Relaxed structures from a DFT study of an O vacancy near the interface of amorphous HfO2 on amorphous In3GaZn2O8

They can include metastable forms and reference structures, such as a clean host or a free molecule. Learned potentials proposed many of the starting structures, and made any amorphous part.

A reaction's end (Ga10H2Hf40In30O159Zn20, charge +2), relaxed in r2SCAN:
261
Lattice="11 0 0 0 11 0 0 0 26.6804" pbc="T T T"
O 4.333 5.73 0.342
In 1.723 9.253 0.275
O 5.069 -0.001 0.525
Ga 0.839 4.08 0.749
O 3.466 8.25 0.741
In 9.626 1.828 0.95
O 10.514 5.392 0.915
Zn 5.053 1.876 1.059
O 0.402 7.783 1.14
O 6.976 5.295 1.435
Zn 6.906 7.392 1.434
O 7.431 9.633 1.482
O 8.855 7.331 1.609
In 9.623 9.386 1.8
O 0.564 2.615 1.913
O 0.709 10.203 1.925
In 1.865 0.952 2.011
O 1.928 5.024 2.027
In 4.854 9.492 1.965
In 3.65 6.488 2.123
Zn 7.219 0.414 2.228
In 8.866 5.253 2.315
O 3.55 2.171 2.383
Ga 0.725 6.447 2.411
O 9.235 0.402 2.482
O 6.373 2.252 2.53
Zn 5.902 4.107 2.462
O 9.113 3.192 2.743
O 5.379 7.596 2.775
O 3.138 10.413 2.958
Zn 3.006 3.773 3.323
O 2.111 7.313 3.321
O 4.575 5.001 3.495
O 5.812 10.69 3.529
O 10.511 5.867 3.672
In 1.563 9.234 3.725
Zn 4.31 0.895 3.754
Zn 7.741 2.396 3.941
In 10.961 3.423 3.942
O 10.284 9.078 3.901
O 0.693 1.298 4.22
O 7.882 5.618 4.22
In 9.975 0.126 4.508
In 5.778 6.561 4.65
In 9.247 7.362 4.65
O 8.031 0.671 4.943
O 1.842 3.819 4.871
O 7.288 8.064 4.926
In 6.665 9.931 5.303
O 3.549 1.435 5.396
O 7.035 3.072 5.646
O 9.763 3.633 5.623
O 3.869 6.879 5.731
Ga 8.06 4.635 5.819
O 1.876 9.199 5.794
In 1.569 1.427 6.146
In 2.629 5.234 6.204
O 6.287 5.464 6.346
O 4.75 9.737 6.317
O 10.742 0.101 6.506
O 9.884 7.984 6.534
Ga 3.41 8.456 6.523
Ga 4.269 0.469 6.782
Zn 5.471 3.57 6.815
In 7.635 1.428 6.925
Zn 0.314 9.211 6.935
O 7.47 10.356 7.203
O 5.576 1.568 7.414
O 8.784 5.35 7.406
O 0.967 5.557 7.366
O 3.799 4.17 7.507
In 10.527 4 7.619
O 2.74 0.471 7.789
O 0.849 2.341 7.923
Ga 9.076 7.107 7.882
O 9.07 2.313 8.083
Zn 6.427 6.023 8.147
O 2.978 8.152 8.347
In 10.349 0.583 8.533
O 7.493 7.581 8.738
O 6.359 4.057 8.773
Zn 1.27 6.569 8.944
O 0.558 9.743 8.859
In 7.039 9.716 9.092
O 10.32 7.039 9.249
Zn 2.149 2.08 9.34
In 2.666 10.05 9.337
Zn 5.408 1.28 9.398
In 4.383 4.421 9.548
O 4.892 10.367 9.614
O 7.276 1.133 9.713
In 8.026 3.32 9.723
O 9.099 10 9.72
O 10.063 4.25 9.762
O 5.306 6.396 9.816
O 4.024 2.437 9.933
O 2.651 5.551 10.091
Ga 10.539 8.777 10.24
In 3.59 7.424 10.301
O 10.433 1.174 10.502
O 2.322 0.512 10.729
Ga 9.788 5.917 10.743
O 1.293 7.75 10.667
In 6.999 7.107 11.012
O 7.988 5.263 11.076
O 6.631 9.144 11.139
In 8.534 0.527 11.247
O 1.679 2.984 11.157
O 9.159 7.647 11.376
In 10.626 2.999 11.533
O 3.496 9.042 11.577
Ga 5.092 10.091 11.597
Zn 0.788 0.365 11.846
O 8.485 2.709 11.758
In 3.567 1.939 11.96
In 1.997 4.838 11.992
O 10.959 9.615 12.034
O 4.13 4.105 12.158
O 10.812 5.179 12.164
O 5.426 0.881 12.257
O 5.805 6.68 12.732
In 1.577 8.285 12.686
Zn 8.269 4.36 12.758
O 10.84 1.51 13.12
H 6.014 3.609 13.052
In 9.315 8.791 13.137
O 8.164 10.721 13.077
Ga 4.487 5.558 13.199
O 2.792 6.484 13.204
H 6.599 3.488 13.525
O 2.608 0.99 13.574
O 5.197 9.829 13.649
O 10.917 7.425 13.793
O 1.263 3.95 13.902
Zn 6.008 8.086 14.047
Hf 6.368 0.399 14.221
O 7.887 8.012 14.31
O 9.029 4.737 14.401
Hf 10.993 5.553 14.4
Zn 3.388 10.37 14.361
Zn 9.741 0.759 14.628
Hf 1.176 2.058 14.679
O 2.288 8.737 14.655
O 4.407 5.297 15.019
O 5.23 2.001 15.081
O 8.058 0.504 15.416
O 0.447 10.998 15.391
Hf 3.144 7.078 15.491
O 10.4 2.551 15.561
Zn 8.292 6.726 15.601
O 4.943 7.981 15.691
O 1.512 5.899 15.846
Hf 5.69 3.917 15.891
O 5.799 10.767 16.141
O 2.463 2.403 16.22
O 10.014 5.945 16.241
O 3.074 10.722 16.293
O 7.429 2.85 16.362
O 6.93 5.447 16.367
Hf 9.188 3.899 16.451
Hf 1.293 9.781 16.702
Hf 4.305 1.185 16.857
O 7.625 7.92 17.122
Hf 5.822 8.959 17.238
Hf 7.783 0.959 17.338
O 2.493 7.873 17.3
O 4.615 3.479 17.396
O 10.786 8.296 17.374
O 0.123 4.125 17.595
Hf 0.629 6.408 17.673
O 9.476 10.71 17.675
Hf 1.996 3.334 17.921
O 9.236 2.132 18.206
O 8.621 4.699 18.223
O 5.926 1.312 18.294
Hf 7.071 6.057 18.368
O 5.283 7.412 18.439
Hf 9.036 8.83 18.361
O 4.49 9.945 18.523
O 7.219 10.069 18.516
O 1.268 10.698 18.476
O 3.355 1.881 18.656
O 2.177 5.2 18.714
O 0.886 2.155 19.132
Hf 10.469 0.589 19.253
O 5.975 4.824 19.34
Hf 10.047 3.709 19.448
Hf 3.605 8.187 19.42
Hf 5.238 3.011 19.495
O 10.675 5.894 19.505
O 8.335 7.212 19.526
O 1.493 7.745 19.755
O 10.009 9.511 20.007
Hf 2.493 0.703 20.111
Hf 5.896 10.73 20.057
O 6.831 2.438 20.516
O 4.511 1.066 20.733
O 9.808 1.97 20.699
O 8.699 4.52 20.731
Hf 1.527 5.803 20.658
O 3.624 6.593 20.666
O 2.708 9.743 20.75
O 5.068 9.062 20.912
O 0.623 0.208 21.013
O 0.477 4.014 21.041
O 4.275 3.706 21.154
Hf 9.288 6.36 21.17
Hf 0.696 9.093 21.215
O 7.33 10.661 21.393
O 2.287 1.946 21.73
O 0.102 6.995 21.887
Hf 7.498 3.492 22.016
Hf 0.3 2.16 22.101
O 8.029 7.622 22.119
Hf 4.395 5.514 22.24
O 6.408 5.205 22.397
O 2.256 5.649 22.545
Hf 3.9 9.147 22.62
Hf 4.144 2.165 22.676
Hf 8.2 9.538 22.69
O 1.961 8.576 22.833
O 10.216 9.41 22.807
O 4.19 0.046 23.126
O 8.851 5.363 23.092
O 6.189 2.366 23.26
O 8.906 2.611 23.284
O 4.802 7.378 23.282
O 4.029 4.063 23.632
O 0.595 0.682 23.734
O 0.445 3.262 23.822
Hf 7.256 6.59 23.823
Hf 1.35 6.875 23.845
O 7.264 8.652 24.285
O 8.612 10.925 24.275
O 3.215 1.847 24.575
Hf 9.731 4.205 24.555
Hf 7.516 1.708 24.697
Hf 10.508 10.251 24.706
O 6.13 0.191 24.933
O 10.926 5.914 24.909
O 3.745 9.201 24.868
O 5.749 5.795 25.01
O 2.801 6.305 25.062
Hf 4.124 0.123 25.276
Hf 1.176 1.894 25.282
O 0.586 8.504 25.252
O 8.051 3.509 25.504
O 8.4 6.267 25.511
Hf 3.862 4.308 25.606
Hf 4.48 7.379 25.61
Hf 7.277 9.885 26.088
O 10.845 0.563 26.217
O 10.603 3.121 26.2
O 9.289 9.145 26.226
O 5.309 3.135 26.332
O 2.171 3.511 26.294
Zn 6.761 4.685 26.308
Hf 10.032 7.115 26.361
O 2.383 0.31 26.518
O 6.032 8.289 26.578
O 7.913 0.962 26.668

A reaction's end (Ga10H2Hf40In30O159Zn20, charge +2), relaxed in HSE06:
261
Lattice="11 0 0 0 11 0 0 0 26.6804" pbc="T T T"
O 4.341 5.777 0.331
In 1.721 9.245 0.279
O 5.052 0.028 0.544
O 3.477 8.284 0.732
Ga 0.831 4.075 0.756
O 10.512 5.396 0.92
In 9.649 1.819 0.959
Zn 5.054 1.896 1.087
O 0.415 7.783 1.132
O 7.016 5.317 1.432
Zn 6.912 7.409 1.429
O 7.445 9.652 1.472
O 8.867 7.357 1.595
In 9.624 9.403 1.802
In 1.895 0.938 1.937
O 0.594 2.591 1.918
O 0.707 10.206 1.925
O 1.938 5.057 1.982
In 4.846 9.515 1.964
In 3.659 6.521 2.107
Zn 7.208 0.419 2.227
In 8.888 5.271 2.329
O 3.548 2.158 2.407
Zn 5.926 4.132 2.442
Ga 0.733 6.455 2.408
O 9.232 0.414 2.496
O 6.413 2.279 2.517
O 9.155 3.212 2.763
O 5.377 7.625 2.772
O 3.114 10.408 2.949
Zn 3.005 3.808 3.263
O 2.121 7.337 3.295
O 4.59 5.03 3.457
O 5.785 10.705 3.54
O 10.501 5.935 3.664
In 1.553 9.236 3.728
Zn 4.245 0.872 3.793
Zn 7.765 2.39 3.936
O 10.276 9.099 3.908
In 10.967 3.387 3.974
O 7.895 5.636 4.224
O 0.627 1.317 4.315
In 9.946 0.116 4.532
In 5.768 6.572 4.642
In 9.233 7.384 4.648
O 1.829 3.928 4.774
O 7.274 8.079 4.917
O 8.016 0.66 4.963
In 6.633 9.932 5.305
O 3.468 1.37 5.439
O 7.064 3.068 5.64
O 9.78 3.67 5.647
O 3.845 6.873 5.738
Ga 8.077 4.64 5.812
O 1.859 9.186 5.801
In 1.514 1.29 6.22
In 2.576 5.247 6.168
O 6.289 5.461 6.312
O 4.726 9.72 6.326
O 9.89 7.929 6.538
Ga 3.39 8.44 6.55
O 10.69 0.046 6.557
Zn 5.474 3.563 6.724
Ga 4.241 0.441 6.818
In 7.606 1.426 6.94
Zn 0.297 9.179 6.959
O 7.409 10.364 7.208
O 5.545 1.57 7.399
O 3.79 4.144 7.39
O 8.758 5.326 7.432
O 0.981 5.485 7.434
In 10.496 3.963 7.659
O 2.718 0.404 7.832
O 0.813 2.297 7.943
Ga 9.093 7.072 7.899
O 9.046 2.278 8.098
Zn 6.476 5.993 8.119
O 2.97 8.11 8.38
In 10.299 0.549 8.581
O 7.504 7.568 8.726
O 6.368 4.025 8.751
O 0.532 9.696 8.9
Zn 1.283 6.561 8.969
In 7.017 9.684 9.079
O 10.312 6.996 9.281
Zn 5.371 1.294 9.398
Zn 2.09 2.062 9.368
In 4.372 4.402 9.371
In 2.651 9.989 9.383
O 4.876 10.384 9.6
O 7.24 1.164 9.73
O 5.3 6.356 9.749
O 9.064 10.007 9.723
In 7.999 3.299 9.768
O 9.999 4.213 9.806
O 3.974 2.468 9.95
O 2.723 5.473 10.12
Ga 10.487 8.737 10.243
In 3.624 7.36 10.364
O 10.369 1.194 10.537
O 2.232 0.492 10.712
O 1.321 7.649 10.697
Ga 9.708 5.874 10.789
In 6.96 7.061 10.996
O 6.586 9.095 11.083
O 1.641 2.969 11.232
O 7.937 5.238 11.179
In 8.47 0.533 11.255
O 9.122 7.638 11.349
O 3.462 9.058 11.509
In 10.539 2.995 11.642
Ga 5.086 10.073 11.573
Zn 0.689 0.336 11.844
O 8.423 2.686 11.812
In 3.466 1.803 11.92
In 1.884 4.857 11.938
O 10.944 9.556 12.007
O 5.377 0.87 12.211
O 10.798 5.176 12.159
O 4.351 3.938 12.325
H 5.24 3.577 12.466
O 5.561 6.817 12.589
In 1.553 8.234 12.685
Zn 7.904 4.225 12.948
O 8.106 10.651 13.039
O 2.771 6.36 13.11
In 9.278 8.757 13.11
O 10.818 1.483 13.165
Ga 4.491 5.559 13.272
O 2.592 0.95 13.588
O 5.192 9.845 13.628
H 6.43 4.129 13.698
O 10.887 7.423 13.777
O 1.25 3.929 13.896
Zn 5.976 8.091 14.009
Hf 6.377 0.396 14.208
O 7.848 7.88 14.202
O 9.15 4.613 14.389
Hf 10.989 5.54 14.384
Zn 3.392 10.342 14.389
O 2.34 8.672 14.597
Zn 9.786 0.737 14.736
Hf 1.195 2.047 14.685
O 5.256 1.984 15.029
O 4.396 5.348 15.079
O 8.068 0.453 15.405
O 0.488 10.953 15.407
O 10.454 2.482 15.643
Zn 8.305 6.746 15.608
Hf 3.157 7.083 15.556
O 4.957 8.009 15.686
Hf 5.79 3.913 15.784
O 1.511 5.911 15.838
O 5.813 10.783 16.14
O 2.482 2.414 16.217
O 10.018 5.954 16.23
O 7.474 2.818 16.345
O 3.093 10.73 16.31
Hf 9.222 3.884 16.433
O 6.982 5.435 16.351
Hf 4.341 1.234 16.834
Hf 1.326 9.787 16.754
O 7.644 7.936 17.11
Hf 5.831 8.968 17.24
Hf 7.794 0.947 17.333
O 4.719 3.41 17.316
O 2.503 7.893 17.309
O 10.799 8.293 17.397
O 0.117 4.137 17.593
Hf 0.605 6.388 17.655
O 9.488 10.71 17.684
Hf 1.983 3.331 17.914
O 9.232 2.116 18.239
O 8.638 4.693 18.205
O 5.942 1.294 18.304
Hf 7.09 6.049 18.351
O 5.302 7.414 18.429
Hf 9.047 8.834 18.374
O 4.514 9.928 18.541
O 7.23 10.067 18.515
O 1.275 10.716 18.502
O 3.368 1.921 18.658
O 2.17 5.197 18.695
O 0.885 2.163 19.13
Hf 10.467 0.598 19.27
O 5.977 4.827 19.305
Hf 10.043 3.712 19.449
Hf 5.255 3.016 19.47
O 10.688 5.907 19.506
O 8.347 7.209 19.517
Hf 3.649 8.187 19.458
O 1.536 7.761 19.788
O 10.024 9.523 20.015
Hf 2.501 0.725 20.111
Hf 5.898 10.732 20.051
O 6.832 2.45 20.517
Hf 1.542 5.816 20.65
O 4.515 1.066 20.727
O 9.821 1.983 20.713
O 8.697 4.531 20.721
O 3.645 6.561 20.656
O 2.722 9.769 20.767
O 5.068 9.054 20.921
O 0.636 0.227 21.016
O 0.479 4.028 21.035
O 4.317 3.707 21.161
Hf 9.305 6.362 21.165
Hf 0.718 9.108 21.22
O 7.333 10.644 21.385
O 2.302 1.965 21.729
O 0.118 7.003 21.885
Hf 7.5 3.502 22.015
Hf 0.316 2.18 22.1
O 8.055 7.625 22.118
Hf 4.404 5.512 22.249
O 6.42 5.221 22.401
O 2.266 5.659 22.539
Hf 3.906 9.168 22.633
Hf 4.161 2.174 22.675
Hf 8.218 9.539 22.683
O 1.972 8.585 22.838
O 10.232 9.418 22.81
O 4.217 0.065 23.135
O 8.865 5.364 23.079
O 6.205 2.373 23.266
O 8.905 2.629 23.291
O 4.799 7.392 23.278
O 4.04 4.065 23.643
O 0.597 0.7 23.73
O 0.436 3.273 23.829
Hf 7.277 6.594 23.816
Hf 1.358 6.882 23.837
O 7.29 8.653 24.278
O 8.625 10.923 24.268
O 3.217 1.846 24.579
Hf 9.723 4.229 24.569
Hf 7.54 1.713 24.691
Hf 10.524 10.261 24.704
O 10.944 5.926 24.915
O 3.763 9.221 24.858
O 6.146 0.205 24.956
O 5.765 5.821 25.007
O 2.818 6.319 25.051
Hf 4.138 0.137 25.282
Hf 1.177 1.915 25.269
O 0.602 8.518 25.253
O 8.043 3.516 25.497
O 8.433 6.249 25.491
Hf 3.847 4.346 25.611
Hf 4.499 7.403 25.599
Hf 7.308 9.893 26.079
O 10.861 0.578 26.209
O 10.597 3.127 26.212
O 9.313 9.156 26.226
O 2.164 3.522 26.29
Zn 6.758 4.695 26.309
O 5.276 3.196 26.391
Hf 10.042 7.122 26.369
O 2.386 0.297 26.518
O 6.047 8.313 26.567
O 7.951 0.968 26.656

A reaction's end (Ga10H2Hf40In30O159Zn20, charge +2), relaxed in HSE06:
261
Lattice="11 0 0 0 11 0 0 0 26.6804" pbc="T T T"
O 4.333 5.777 0.34
In 1.716 9.247 0.282
O 5.049 0.025 0.547
O 3.471 8.283 0.737
Ga 0.831 4.076 0.76
O 10.511 5.396 0.922
In 9.643 1.821 0.96
Zn 5.054 1.893 1.091
O 0.406 7.786 1.136
O 7.01 5.314 1.434
Zn 6.906 7.406 1.435
O 7.444 9.652 1.474
O 8.862 7.351 1.597
In 9.621 9.398 1.802
O 0.588 2.595 1.918
O 0.705 10.209 1.927
In 1.89 0.943 1.952
O 1.932 5.051 1.996
In 4.842 9.513 1.97
In 3.655 6.519 2.119
Zn 7.211 0.418 2.24
In 8.882 5.267 2.331
O 3.546 2.164 2.408
Zn 5.921 4.13 2.446
Ga 0.728 6.454 2.41
O 9.234 0.411 2.49
O 6.41 2.276 2.526
O 9.151 3.21 2.76
O 5.374 7.624 2.777
O 3.115 10.413 2.953
Zn 3.007 3.806 3.287
O 2.114 7.339 3.294
O 4.589 5.03 3.465
O 5.789 10.702 3.54
O 10.497 5.926 3.665
In 1.549 9.239 3.722
Zn 4.256 0.878 3.789
Zn 7.761 2.406 3.947
O 10.272 9.095 3.904
In 10.974 3.398 3.971
O 7.887 5.629 4.228
O 0.642 1.317 4.294
In 9.954 0.122 4.518
In 5.769 6.567 4.65
In 9.233 7.379 4.649
O 1.839 3.917 4.808
O 7.275 8.075 4.912
O 8.019 0.66 4.952
In 6.642 9.929 5.303
O 3.484 1.396 5.432
O 9.768 3.652 5.631
O 7.049 3.072 5.657
O 3.85 6.877 5.734
Ga 8.064 4.64 5.821
O 1.86 9.199 5.789
In 1.525 1.302 6.201
In 2.612 5.231 6.21
O 6.29 5.473 6.335
O 4.731 9.74 6.301
O 10.698 0.048 6.533
O 9.874 7.936 6.54
Ga 3.398 8.457 6.522
Ga 4.256 0.459 6.805
Zn 5.481 3.578 6.819
In 7.615 1.418 6.924
Zn 0.298 9.173 6.948
O 7.416 10.358 7.211
O 5.563 1.568 7.409
O 8.77 5.318 7.427
O 0.966 5.498 7.399
O 3.813 4.201 7.5
In 10.513 3.957 7.624
O 2.736 0.429 7.821
O 0.828 2.293 7.931
Ga 9.069 7.069 7.892
O 9.056 2.271 8.081
Zn 6.426 5.999 8.15
O 2.995 8.165 8.35
In 10.315 0.544 8.555
O 7.487 7.562 8.734
O 6.357 4.04 8.789
O 0.543 9.719 8.877
Zn 1.237 6.49 8.99
In 7.03 9.684 9.093
O 10.302 7.011 9.266
Zn 5.403 1.27 9.401
Zn 2.128 2.048 9.36
In 2.657 10.024 9.367
In 4.374 4.401 9.533
O 4.901 10.363 9.615
O 7.27 1.151 9.74
In 8.023 3.295 9.724
O 9.078 9.987 9.725
O 10.042 4.219 9.764
O 5.292 6.368 9.82
O 4.011 2.431 9.939
O 2.656 5.522 10.114
Ga 10.525 8.753 10.246
In 3.58 7.396 10.277
O 10.412 1.149 10.514
O 2.314 0.486 10.747
O 1.287 7.722 10.665
Ga 9.768 5.889 10.756
In 6.978 7.074 11.013
O 7.979 5.249 11.085
O 6.609 9.101 11.12
O 1.663 2.961 11.164
In 8.516 0.52 11.254
O 9.143 7.627 11.376
In 10.619 2.975 11.534
O 3.495 9.011 11.54
Ga 5.088 10.065 11.589
O 8.492 2.698 11.76
Zn 0.766 0.34 11.853
In 3.564 1.916 11.959
In 2.003 4.797 12.006
O 10.952 9.579 12.033
O 4.116 4.069 12.187
O 10.812 5.148 12.156
O 5.408 0.852 12.258
O 5.809 6.641 12.742
In 1.564 8.24 12.675
Zn 8.251 4.335 12.766
H 6.009 3.579 13.014
O 10.844 1.498 13.132
In 9.303 8.761 13.126
O 8.144 10.691 13.063
Ga 4.483 5.53 13.207
O 2.793 6.454 13.199
H 6.571 3.414 13.502
O 2.622 0.99 13.581
O 5.197 9.809 13.644
O 10.907 7.396 13.776
O 1.264 3.935 13.901
Zn 6.007 8.061 14.047
Hf 6.368 0.376 14.217
O 7.89 8.015 14.323
O 9.027 4.721 14.405
Hf 10.989 5.527 14.391
Zn 3.384 10.354 14.364
O 2.291 8.719 14.618
Zn 9.756 0.766 14.667
Hf 1.189 2.041 14.68
O 4.415 5.285 15.026
O 5.246 1.992 15.094
O 8.054 0.508 15.41
O 0.462 10.997 15.411
Hf 3.133 7.07 15.478
O 10.416 2.557 15.565
Zn 8.293 6.724 15.613
O 4.934 7.968 15.696
O 1.509 5.885 15.834
Hf 5.696 3.91 15.906
O 5.802 10.759 16.144
O 2.466 2.392 16.228
O 10.021 5.933 16.232
O 3.081 10.709 16.299
O 7.434 2.847 16.375
O 6.935 5.438 16.379
Hf 9.194 3.891 16.459
Hf 1.302 9.774 16.724
Hf 4.306 1.183 16.859
O 7.624 7.912 17.139
Hf 5.817 8.948 17.238
Hf 7.781 0.956 17.337
O 2.457 7.869 17.268
O 4.615 3.457 17.398
O 10.775 8.291 17.387
O 0.126 4.125 17.601
Hf 0.625 6.399 17.656
O 9.465 10.712 17.69
Hf 1.997 3.33 17.922
O 9.241 2.132 18.206
O 8.637 4.707 18.224
O 5.927 1.304 18.303
Hf 7.08 6.053 18.376
O 5.287 7.41 18.449
Hf 9.033 8.831 18.376
O 4.496 9.93 18.531
O 7.211 10.063 18.514
O 1.266 10.7 18.487
O 3.357 1.881 18.663
O 2.172 5.199 18.707
O 0.892 2.157 19.137
Hf 10.471 0.594 19.257
O 5.977 4.809 19.319
Hf 5.241 3.002 19.507
Hf 10.053 3.713 19.452
O 10.688 5.904 19.509
O 8.342 7.212 19.537
Hf 3.634 8.184 19.461
O 1.527 7.755 19.778
O 10.02 9.518 20.011
Hf 2.49 0.712 20.12
Hf 5.889 10.723 20.052
O 6.831 2.443 20.53
O 4.511 1.064 20.736
O 9.819 1.977 20.699
O 8.7 4.523 20.729
Hf 1.536 5.811 20.654
O 3.635 6.567 20.671
O 2.711 9.759 20.769
O 5.055 9.052 20.918
O 0.625 0.218 21.014
O 0.478 4.021 21.04
O 4.299 3.705 21.176
Hf 9.302 6.357 21.171
Hf 0.705 9.101 21.219
O 7.322 10.632 21.384
O 2.294 1.953 21.738
O 0.113 7.002 21.887
Hf 7.498 3.505 22.024
Hf 0.306 2.171 22.101
O 8.052 7.618 22.129
Hf 4.393 5.514 22.265
O 6.41 5.22 22.406
O 2.257 5.654 22.547
Hf 3.897 9.163 22.638
Hf 4.152 2.168 22.689
Hf 8.21 9.534 22.688
O 1.963 8.582 22.84
O 10.225 9.414 22.81
O 4.209 0.058 23.14
O 8.854 5.355 23.085
O 6.198 2.372 23.271
O 8.904 2.621 23.289
O 4.792 7.391 23.284
O 0.591 0.695 23.731
O 4.033 4.061 23.654
O 0.432 3.267 23.829
Hf 7.27 6.591 23.823
Hf 1.352 6.881 23.843
O 7.28 8.651 24.283
O 8.618 10.919 24.269
O 3.211 1.839 24.584
Hf 9.722 4.221 24.57
Hf 7.535 1.708 24.692
Hf 10.518 10.258 24.706
O 10.935 5.923 24.915
O 3.752 9.217 24.863
O 6.139 0.202 24.958
O 5.755 5.819 25.013
O 2.813 6.318 25.056
Hf 4.132 0.131 25.289
Hf 1.171 1.91 25.273
O 0.597 8.515 25.256
O 8.038 3.514 25.493
O 8.424 6.25 25.497
Hf 3.845 4.346 25.621
Hf 4.491 7.402 25.61
Hf 7.302 9.892 26.085
O 10.854 0.575 26.209
O 10.593 3.125 26.213
O 9.307 9.152 26.226
O 2.159 3.521 26.291
Zn 6.757 4.692 26.311
O 5.273 3.195 26.397
Hf 10.036 7.119 26.372
O 2.38 0.298 26.523
O 6.041 8.313 26.573
O 7.946 0.968 26.656
